Relaxed crystal structures

Co5Pt4Ge (P4/m), relaxed in r2SCAN:
{"group": "P4/m", "cell": {"a": 5.879, "c": 3.875}, "sites": [["Ge", "1a", 0, 0, 0], ["Pt", "4j", 0.3889, 0.1969, 0], ["Co", "1d", 0.5, 0.5, 0.5], ["Co", "4k", 0.1037, 0.309, 0.5]]}

Co2Ge (Cmcm), relaxed in r2SCAN:
{"group": "Cmcm", "cell": {"a": 7.348, "b": 4.46, "c": 4.282}, "sites": [["Ge", "4c", 0, 0.3087, 0.25], ["Co", "8g", 0.3328, 0.3238, 0.25]]}

Co4PtGe (Amm2), relaxed in r2SCAN:
{"group": "Amm2", "cell": {"a": 4.118, "b": 7.836, "c": 4.507}, "sites": [["Ge", "2a", 0, 0, 0.328], ["Co", "4d", 0, 0.3215, 0.3565], ["Pt", "2b", 0.5, 0, 0.6713], ["Co", "4e", 0.5, 0.33, 0.6668]]}

Co5Ge (C2/m), relaxed in r2SCAN:
{"group": "C2/m", "cell": {"a": 4.35, "b": 7.454, "c": 8.419, "beta": 101.46}, "sites": [["Ge", "4i", 0.8626, 0, 0.1353], ["Co", "8j", 0.8648, 0.334, 0.1274], ["Co", "4i", 0.2965, 0, 0.3804], ["Co", "8j", 0.2867, 0.3302, 0.3823]]}

Co5Ge (C2/m), relaxed in r2SCAN:
{"group": "C2/m", "cell": {"a": 4.334, "b": 7.484, "c": 8.244, "beta": 91.96}, "sites": [["Ge", "4i", 0.8116, 0, 0.1362], ["Co", "8j", 0.8163, 0.3332, 0.1279], ["Co", "4i", 0.1615, 0, 0.3806], ["Co", "8j", 0.1562, 0.3315, 0.383]]}

Co7Ge (C2/m), relaxed in r2SCAN:
{"group": "C2/m", "cell": {"a": 7.985, "b": 5.615, "c": 8.024, "beta": 90.49}, "sites": [["Ge", "4i", 0.865, 0, 0.129], ["Co", "4i", 0.3761, 0, 0.1271], ["Co", "8j", 0.1204, 0.2454, 0.1254], ["Co", "4i", 0.1256, 0, 0.3775], ["Co", "4i", 0.6216, 0, 0.3769], ["Co", "8j", 0.3737, 0.2485, 0.3769]]}

Co5Ge (Cmme), relaxed in r2SCAN:
{"group": "Cmme", "cell": {"a": 8.365, "b": 4.013, "c": 8.106}, "sites": [["Ge", "4g", 0, 0.25, 0.1354], ["Co", "8n", 0.3359, 0.25, 0.1234], ["Co", "4g", 0, 0.25, 0.6207], ["Co", "8n", 0.3315, 0.25, 0.6222]]}

Co4NiGe (C2/m), relaxed in r2SCAN:
{"group": "C2/m", "cell": {"a": 8.404, "b": 3.992, "c": 8.133, "beta": 90.33}, "sites": [["Ge", "4i", 0.7484, 0, 0.1385], ["Co", "4i", 0.0856, 0, 0.1252], ["Ni", "4i", 0.4031, 0, 0.1175], ["Co", "4i", 0.7515, 0, 0.6172], ["Co", "4i", 0.0803, 0, 0.6238], ["Co", "4i", 0.4207, 0, 0.6219]]}

FeCo4Ge (Cmme), relaxed in r2SCAN:
{"group": "Cmme", "cell": {"a": 8.483, "b": 4.009, "c": 8.096}, "sites": [["Ge", "4g", 0, 0.25, 0.1361], ["Co", "8n", 0.3342, 0.25, 0.124], ["Fe", "4g", 0, 0.25, 0.6248], ["Co", "8n", 0.3318, 0.25, 0.6206]]}

Co5Ge (P-3m1), relaxed in r2SCAN:
{"group": "P-3m1", "cell": {"a": 3.999, "c": 4.916}, "sites": [["Ge", "1a", 0, 0, 0], ["Co", "1b", 0, 0, 0.5], ["Co", "2d", "1/3", "2/3", 0.1645], ["Co", "2d", "1/3", "2/3", 0.6554]]}

Co5Ge (P-62m), relaxed in r2SCAN:
{"group": "P-62m", "cell": {"a": 4.333, "c": 4.106}, "sites": [["Ge", "1a", 0, 0, 0], ["Co", "2c", "1/3", "2/3", 0], ["Co", "3g", 0.3321, 0, 0.5]]}
